Relaxed crystal structures

Hf2FeCo5B2 (P4/mbm), relaxed in r2SCAN:
{"group": "P4/mbm", "cell": {"a": 8.746, "c": 2.955}, "sites": [["Hf", "4g", 0.3235, 0.8235, 0], ["Fe", "2a", 0, 0, 0], ["Co", "8j", 0.2176, 0.0664, 0.5], ["Co", "2c", 0, 0.5, 0.5], ["B", "4g", 0.1204, 0.6204, 0]]}

Sc2FeCo5B2 (P4/mbm), relaxed in r2SCAN:
{"group": "P4/mbm", "cell": {"a": 8.702, "c": 2.919}, "sites": [["Sc", "4g", 0.3233, 0.8233, 0], ["Fe", "2a", 0, 0, 0], ["Co", "8j", 0.2186, 0.067, 0.5], ["Co", "2c", 0, 0.5, 0.5], ["B", "4g", 0.121, 0.621, 0]]}

Zr2FeCo5B2 (P4/mbm), relaxed in r2SCAN:
{"group": "P4/mbm", "cell": {"a": 8.817, "c": 2.954}, "sites": [["Zr", "4g", 0.3235, 0.8235, 0], ["Fe", "2a", 0, 0, 0], ["Co", "8j", 0.2178, 0.0664, 0.5], ["Co", "2c", 0, 0.5, 0.5], ["B", "4g", 0.1202, 0.6202, 0]]}

Sc2FeCo5Si2 (P4/mbm), relaxed in r2SCAN:
{"group": "P4/mbm", "cell": {"a": 9.268, "c": 3.038}, "sites": [["Sc", "4g", 0.327, 0.827, 0], ["Fe", "2a", 0, 0, 0], ["Co", "8j", 0.2022, 0.0626, 0.5], ["Co", "2c", 0, 0.5, 0.5], ["Si", "4g", 0.1268, 0.6268, 0]]}
